Relaxed structures: P42/mnm TiO2(110) on F-43m CdTe(110)

3 cells of TiO2(110) on 2 of CdTe(110), with [1-10] along [001]; the film is strained by +4.0% and +0.6% in the plane and −1.2% along its normal. The learned potential PET-MAD placed the film on the substrate, for up to three pairs of terminations. DFT then relaxed up to 6 Å on each side of the interface, with the rest of the substrate held and the rest of the film rigid, and the same atoms of each slab alone.

The strained slab of P42/mnm TiO2(110) alone (72 O and 36 Ti atoms), relaxed in r2SCAN+rVV10:
108
Lattice="0 6.5269 0 -9.2304 0 0 0 0 32" pbc="T T F"
O -6.905 5.251 6.775
O -3.828 5.252 6.775
O -0.752 5.251 6.775
Ti -8.506 5.242 7.787
Ti -5.429 5.243 7.787
Ti -2.352 5.243 7.787
O -8.427 0.764 7.874
O -5.35 0.764 7.873
O -2.273 0.764 7.873
O -8.427 3.203 7.857
O -5.351 3.203 7.858
O -2.274 3.203 7.857
Ti -6.849 1.983 8.157
Ti -3.772 1.984 8.157
Ti -0.696 1.982 8.156
O -6.819 5.246 9.276
O -3.742 5.247 9.275
O -0.665 5.246 9.276
O -6.848 2.006 9.944
O -3.771 2.006 9.944
O -0.694 2.006 9.944
Ti -6.854 5.398 11.101
Ti -3.777 5.399 11.101
Ti -0.7 5.398 11.102
O -8.38 0.025 11.187
O -5.302 0.024 11.187
O -2.225 0.025 11.187
O -8.372 3.956 11.21
O -5.296 3.956 11.21
O -2.219 3.956 11.211
Ti -8.377 2.148 11.294
Ti -5.3 2.148 11.294
Ti -2.223 2.148 11.294
O -6.838 1.995 12.44
O -3.762 1.995 12.44
O -0.685 1.995 12.44
O -6.839 5.259 13.15
O -3.762 5.259 13.15
O -0.685 5.259 13.15
O -8.377 0.723 14.398
O -5.3 0.723 14.398
O -2.223 0.723 14.398
Ti -6.839 1.996 14.398
Ti -3.762 1.996 14.398
Ti -0.685 1.996 14.398
O -8.377 3.269 14.398
O -5.3 3.269 14.398
O -2.223 3.269 14.398
Ti -8.377 5.26 14.398
Ti -5.3 5.26 14.398
Ti -2.223 5.26 14.398
O -6.838 5.259 15.646
O -3.762 5.259 15.646
O -0.685 5.259 15.646
O -6.839 1.995 16.356
O -3.762 1.995 16.356
O -0.685 1.995 16.356
O -8.377 0.005 17.604
O -5.3 0.005 17.604
O -2.223 0.005 17.604
Ti -8.377 1.996 17.604
Ti -5.3 1.996 17.604
Ti -2.223 1.996 17.604
O -8.377 3.986 17.603
O -5.3 3.986 17.603
O -2.223 3.986 17.603
Ti -6.839 5.26 17.604
Ti -3.762 5.26 17.604
Ti -0.685 5.26 17.604
O -6.838 1.995 18.852
O -3.762 1.995 18.852
O -0.685 1.995 18.852
O -6.839 5.259 19.561
O -3.762 5.259 19.561
O -0.685 5.259 19.561
Ti -8.381 5.426 20.699
Ti -5.304 5.426 20.699
Ti -2.228 5.426 20.699
O -8.382 0.693 20.796
O -5.305 0.693 20.796
O -2.228 0.693 20.796
O -8.378 3.29 20.822
O -5.301 3.29 20.822
O -2.224 3.29 20.822
Ti -6.832 2.146 20.902
Ti -3.756 2.146 20.902
Ti -0.679 2.146 20.902
O -6.824 5.274 22.051
O -3.747 5.274 22.051
O -0.67 5.274 22.051
O -6.866 1.979 22.728
O -3.789 1.979 22.728
O -0.713 1.979 22.728
Ti -6.797 5.25 23.835
Ti -3.72 5.25 23.835
Ti -0.643 5.25 23.835
O -8.332 4.027 24.125
O -5.255 4.027 24.125
O -2.178 4.027 24.125
O -8.33 6.464 24.141
O -5.253 6.464 24.141
O -2.176 6.464 24.141
Ti -8.229 1.984 24.215
Ti -5.152 1.984 24.215
Ti -2.075 1.984 24.215
O -6.769 1.987 25.232
O -3.692 1.987 25.232
O -0.615 1.987 25.232
